Relaxed structures: Cmcm ZrSi2(010) on Fm-3m SrS(100)

5 cells of ZrSi2(010) on 4 of SrS(100), with [201] along [011]; the film is strained by +4.0% and +3.5% in the plane and −2.4% along its normal. The learned potential PET-MAD placed the film on the substrate, for up to three pairs of terminations. DFT then relaxed up to 6 Å on each side of the interface, with the rest of the substrate held and the rest of the film rigid, and the same atoms of each slab alone.

The strained slab of Cmcm ZrSi2(010) alone (40 Si and 20 Zr atoms), relaxed in r2SCAN+rVV10:
60
Lattice="8.5205 0 0 0 8.5205 0 0 0 25.6" pbc="T T F"
Zr 1.722 0.771 6.738
Zr 5.131 2.474 6.739
Zr 0.018 4.181 6.74
Zr 3.425 5.884 6.739
Zr 6.834 7.589 6.738
Si 7.687 1.624 7.008
Si 2.574 3.327 7.032
Si 5.982 5.032 7.008
Si 0.87 6.737 7.021
Si 4.278 8.439 7.004
Si 3.428 1.62 8.73
Si 6.835 3.328 8.727
Si 1.722 5.033 8.732
Si 5.13 6.736 8.727
Si 0.018 8.442 8.729
Zr 5.984 0.771 9.561
Zr 0.872 2.476 9.561
Zr 4.278 4.179 9.561
Zr 7.687 5.885 9.561
Zr 2.574 7.588 9.562
Si 1.72 0.77 11.641
Si 7.689 1.623 11.648
Si 5.129 2.474 11.641
Si 2.577 3.327 11.648
Si 0.016 4.178 11.641
Si 5.985 5.031 11.648
Si 3.425 5.882 11.641
Si 0.873 6.735 11.648
Si 6.833 7.586 11.641
Si 4.281 8.439 11.648
Zr 3.426 1.624 13.745
Zr 6.834 3.328 13.745
Zr 1.722 5.032 13.745
Zr 5.13 6.736 13.745
Zr 0.018 8.44 13.745
Si 5.983 0.77 14.502
Si 0.871 2.474 14.502
Si 4.279 4.178 14.502
Si 7.687 5.882 14.502
Si 2.575 7.586 14.502
Si 1.723 0.77 16.039
Si 5.131 2.475 16.039
Si 0.019 4.179 16.039
Si 3.427 5.883 16.039
Si 6.835 7.587 16.039
Zr 7.686 1.62 16.725
Zr 2.573 3.324 16.725
Zr 5.982 5.028 16.725
Zr 0.869 6.732 16.725
Zr 4.277 8.436 16.725
Si 5.986 0.758 18.848
Si 3.422 1.627 18.844
Si 0.873 2.462 18.848
Si 6.831 3.331 18.844
Si 4.282 4.166 18.848
Si 1.718 5.035 18.844
Si 7.69 5.87 18.848
Si 5.126 6.739 18.844
Si 2.577 7.574 18.848
Si 0.014 8.443 18.844

The interface (24 S, 40 Si, 24 Sr and 20 Zr atoms), relaxed in r2SCAN+rVV10:
108
Lattice="8.5205 0 0 0 8.5205 0 0 0 43.2" pbc="T T F"
S 0.004 0.003 6.542
S 4.264 0.003 6.542
S 0.004 4.264 6.542
S 4.264 4.264 6.542
Sr 2.134 2.133 6.587
Sr 6.394 2.133 6.587
Sr 2.134 6.393 6.587
Sr 6.394 6.393 6.587
Sr 0.005 0.004 9.529
Sr 4.265 0.004 9.529
S 2.133 2.134 9.545
S 6.393 2.134 9.545
Sr 0.005 4.264 9.529
Sr 4.265 4.264 9.529
S 2.133 6.395 9.545
S 6.393 6.395 9.545
S 0 0 12.551
S 4.26 0 12.551
Sr 2.13 2.13 12.551
Sr 6.39 2.13 12.551
S 0 4.26 12.551
S 4.26 4.26 12.551
Sr 2.13 6.39 12.551
Sr 6.39 6.39 12.551
Sr 0 0 15.564
Sr 4.26 0 15.564
S 2.13 2.13 15.564
S 6.39 2.13 15.564
Sr 0 4.26 15.564
Sr 4.26 4.26 15.564
S 2.13 6.39 15.564
S 6.39 6.39 15.564
S 4.235 0.02 18.573
Sr 2.121 2.15 18.553
Sr 6.397 2.107 18.554
S 4.282 4.236 18.573
S 8.499 4.264 18.559
Sr 2.147 6.373 18.567
Sr 6.371 6.404 18.568
S 0.018 8.512 18.559
Sr 8.5 4.361 21.534
S 2.178 6.309 21.549
Sr 0.016 8.413 21.534
S 6.444 2.04 21.56
S 2.072 2.212 21.557
Sr 4.289 4.282 21.59
S 6.337 6.463 21.551
Sr 4.227 8.491 21.59
Si 6.767 1.369 23.843
Si 1.744 2.873 23.841
Si 8.515 6.381 24.542
Si 5.122 4.654 24.653
Zr 2.531 5.548 24.737
Zr 5.979 7.213 24.736
Si 3.388 8.107 24.651
Zr 0.843 0.438 24.897
Zr 4.255 2.121 24.883
Zr 7.668 3.804 24.896
Si 5.116 0.41 26.899
Si 2.547 1.255 26.941
Si 8.517 2.122 26.917
Si 5.964 2.984 26.941
Si 3.398 3.834 26.899
Si 0.874 4.68 26.906
Si 6.814 5.548 26.908
Si 4.255 6.38 26.899
Si 1.699 7.216 26.908
Si 7.636 8.08 26.906
Zr 6.813 1.269 29.035
Zr 1.7 2.973 29.035
Zr 5.109 4.677 29.035
Zr 8.517 6.381 29.035
Zr 3.405 8.085 29.035
Si 0.85 0.415 29.792
Si 4.258 2.119 29.792
Si 7.666 3.823 29.792
Si 2.554 5.527 29.792
Si 5.962 7.231 29.792
Si 5.112 0.416 31.304
Si 0 2.12 31.304
Si 3.408 3.824 31.304
Si 6.816 5.528 31.304
Si 1.704 7.232 31.304
Zr 2.554 1.269 32.064
Zr 5.963 2.973 32.064
Zr 0.85 4.677 32.064
Zr 4.258 6.381 32.064
Zr 7.667 8.085 32.064
Si 0.852 0.422 34.206
Si 6.814 1.269 34.197
Si 4.26 2.126 34.206
Si 1.702 2.973 34.197
Si 7.668 3.83 34.206
Si 5.11 4.677 34.197
Si 2.556 5.534 34.206
Si 8.518 6.381 34.197
Si 5.964 7.238 34.206
Si 3.406 8.085 34.197
Zr 5.107 0.414 36.289
Zr 8.515 2.118 36.289
Zr 3.403 3.822 36.289
Zr 6.811 5.526 36.289
Zr 1.699 7.23 36.289
Si 2.55 1.264 36.703
Si 5.958 2.968 36.703
Si 0.846 4.672 36.703
Si 4.254 6.376 36.703
Si 7.662 8.081 36.703

The strained slab of Cmcm ZrSi2(010) alone (40 Si and 20 Zr atoms), relaxed in r2SCAN+rVV10:
60
Lattice="8.5205 0 0 0 8.5205 0 0 0 25.6" pbc="T T F"
Si 6.81 1.262 6.664
Si 1.698 2.966 6.664
Si 5.106 4.67 6.664
Si 8.514 6.374 6.664
Si 3.402 8.078 6.664
Zr 0.846 0.41 7.088
Zr 4.255 2.114 7.088
Zr 7.663 3.818 7.088
Zr 2.55 5.522 7.088
Zr 5.959 7.226 7.088
Si 5.11 0.413 9.17
Si 2.551 1.261 9.18
Si 8.518 2.117 9.17
Si 5.96 2.965 9.18
Si 3.406 3.821 9.17
Si 0.847 4.67 9.18
Si 6.814 5.525 9.17
Si 4.256 6.374 9.18
Si 1.702 7.229 9.17
Si 7.664 8.078 9.18
Zr 6.814 1.263 11.291
Zr 1.702 2.968 11.291
Zr 5.11 4.672 11.291
Zr 8.518 6.376 11.291
Zr 3.406 8.08 11.291
Si 0.851 0.41 12.048
Si 4.259 2.114 12.048
Si 7.667 3.818 12.048
Si 2.555 5.522 12.048
Si 5.963 7.226 12.048
Si 5.113 0.411 13.56
Si 0.001 2.115 13.56
Si 3.409 3.819 13.56
Si 6.817 5.523 13.56
Si 1.705 7.227 13.56
Zr 2.555 1.263 14.32
Zr 5.964 2.968 14.32
Zr 0.851 4.672 14.32
Zr 4.26 6.376 14.32
Zr 7.668 8.08 14.32
Si 0.853 0.416 16.462
Si 6.815 1.263 16.454
Si 4.261 2.12 16.462
Si 1.703 2.967 16.454
Si 7.669 3.825 16.462
Si 5.111 4.672 16.454
Si 2.557 5.529 16.462
Si 8.519 6.376 16.454
Si 5.965 7.233 16.462
Si 3.407 8.08 16.454
Zr 5.108 0.409 18.546
Zr 8.516 2.113 18.546
Zr 3.404 3.817 18.546
Zr 6.812 5.521 18.546
Zr 1.7 7.225 18.546
Si 2.551 1.259 18.96
Si 5.959 2.963 18.96
Si 0.847 4.667 18.96
Si 4.255 6.371 18.96
Si 7.663 8.075 18.96

The interface (24 S, 40 Si, 24 Sr and 20 Zr atoms), relaxed in r2SCAN+rVV10:
108
Lattice="8.5205 0 0 0 8.5205 0 0 0 43.2" pbc="T T F"
S 0.004 0.003 6.541
S 4.264 0.003 6.541
S 0.004 4.264 6.541
S 4.264 4.264 6.541
Sr 2.134 2.133 6.587
Sr 6.394 2.133 6.587
Sr 2.134 6.393 6.587
Sr 6.394 6.393 6.587
Sr 0.005 0.004 9.528
Sr 4.265 0.004 9.528
S 2.133 2.134 9.544
S 6.393 2.134 9.544
Sr 0.005 4.264 9.528
Sr 4.265 4.264 9.528
S 2.133 6.395 9.544
S 6.393 6.395 9.544
S 0 0 12.55
S 4.26 0 12.55
Sr 2.13 2.13 12.55
Sr 6.39 2.13 12.55
S 0 4.26 12.55
S 4.26 4.26 12.55
Sr 2.13 6.39 12.55
Sr 6.39 6.39 12.55
Sr 0 0 15.563
Sr 4.26 0 15.563
S 2.13 2.13 15.563
S 6.39 2.13 15.563
Sr 0 4.26 15.563
Sr 4.26 4.26 15.563
S 2.13 6.39 15.563
S 6.39 6.39 15.563
Sr 2.124 2.134 18.538
Sr 6.396 2.128 18.546
Sr 6.391 6.385 18.549
S 4.263 4.256 18.589
S 8.513 4.259 18.605
Sr 2.122 6.381 18.555
S 4.257 8.519 18.574
S 8.518 8.517 18.587
S 2.122 2.131 21.333
S 6.383 6.409 21.364
Sr 4.254 0.004 21.624
Sr 8.514 0.009 21.665
Sr 0.002 4.271 21.739
Sr 4.261 4.256 21.675
S 2.132 6.41 22.022
S 6.384 2.131 22.074
Si 6.711 1.663 24.291
Si 1.823 6.085 24.277
Si 0.616 1.411 24.526
Si 3.167 0.593 24.61
Si 3.824 2.995 24.637
Si 1.53 3.695 24.612
Si 8.034 7.068 24.64
Si 7.15 4.822 24.689
Si 4.815 5.458 24.679
Si 5.518 8.031 24.655
Zr 1.374 8.112 26.582
Zr 4.796 1.329 26.719
Zr 8.153 3.024 26.654
Zr 3.059 4.736 26.747
Zr 6.444 6.445 26.783
Si 7.361 0.471 27.408
Si 2.216 2.166 27.39
Si 5.615 3.869 27.39
Si 0.508 5.573 27.37
Si 3.891 7.297 27.379
Si 3.065 0.46 28.932
Si 6.473 2.164 28.932
Si 1.361 3.868 28.932
Si 4.769 5.572 28.932
Si 8.177 7.276 28.932
Zr 0.507 1.312 29.692
Zr 3.915 3.017 29.692
Zr 7.323 4.721 29.692
Zr 2.211 6.425 29.692
Zr 5.619 8.129 29.692
Si 7.325 0.46 31.795
Si 4.764 1.311 31.788
Si 2.212 2.164 31.795
Si 8.172 3.015 31.788
Si 5.621 3.868 31.795
Si 3.06 4.719 31.788
Si 0.508 5.572 31.795
Si 6.468 6.423 31.788
Si 3.917 7.276 31.795
Si 1.356 8.127 31.788
Zr 3.061 0.461 33.875
Zr 6.469 2.165 33.875
Zr 1.357 3.869 33.875
Zr 4.765 5.573 33.875
Zr 8.173 7.277 33.875
Si 0.506 1.31 34.714
Si 3.914 3.014 34.714
Si 7.323 4.719 34.714
Si 2.21 6.423 34.714
Si 5.619 8.127 34.714
Si 4.762 1.313 36.403
Si 8.17 3.017 36.403
Si 3.057 4.721 36.403
Si 6.466 6.425 36.403
Si 1.353 8.129 36.403
Zr 7.32 0.461 36.685
Zr 2.208 2.165 36.685
Zr 5.616 3.869 36.685
Zr 0.504 5.573 36.685
Zr 3.912 7.277 36.685

The strained slab of Cmcm ZrSi2(010) alone (40 Si and 20 Zr atoms), relaxed in r2SCAN+rVV10:
60
Lattice="8.5205 0 0 0 8.5205 0 0 0 25.6" pbc="T T F"
Si 6.798 4.899 6.634
Si 3.416 0.519 6.678
Si 0.325 1.692 6.681
Si 2.178 5.973 6.733
Si 7.791 7.059 6.703
Si 6.591 2.476 6.793
Si 1.645 3.66 6.828
Si 3.967 2.822 6.85
Si 4.598 5.716 6.86
Si 5.569 8.015 6.894
Zr 1.343 8.088 8.552
Zr 4.848 1.281 8.989
Zr 8.172 3.05 9.01
Zr 3.104 4.644 9.033
Zr 6.394 6.421 9.051
Si 7.378 0.439 9.598
Si 2.203 2.107 9.558
Si 5.633 3.849 9.624
Si 0.522 5.583 9.559
Si 3.869 7.263 9.565
Si 3.059 0.441 11.155
Si 6.468 2.145 11.155
Si 1.355 3.849 11.155
Si 4.763 5.554 11.155
Si 8.172 7.258 11.155
Zr 0.501 1.294 11.915
Zr 3.909 2.998 11.915
Zr 7.318 4.702 11.915
Zr 2.205 6.406 11.915
Zr 5.614 8.11 11.915
Si 7.319 0.441 14.018
Si 4.758 1.292 14.011
Si 2.207 2.145 14.018
Si 8.167 2.996 14.011
Si 5.615 3.849 14.018
Si 3.054 4.7 14.011
Si 0.503 5.553 14.018
Si 6.463 6.404 14.011
Si 3.911 7.257 14.018
Si 1.35 8.108 14.011
Zr 3.055 0.442 16.098
Zr 6.464 2.146 16.098
Zr 1.351 3.85 16.098
Zr 4.76 5.554 16.098
Zr 8.168 7.259 16.098
Si 0.501 1.292 16.937
Si 3.909 2.996 16.937
Si 7.317 4.7 16.937
Si 2.205 6.404 16.937
Si 5.613 8.108 16.937
Si 4.756 1.294 18.626
Si 8.164 2.998 18.626
Si 3.052 4.703 18.626
Si 6.46 6.407 18.626
Si 1.348 8.111 18.626
Zr 7.315 0.442 18.908
Zr 2.202 2.146 18.908
Zr 5.611 3.85 18.908
Zr 0.498 5.554 18.908
Zr 3.906 7.259 18.908
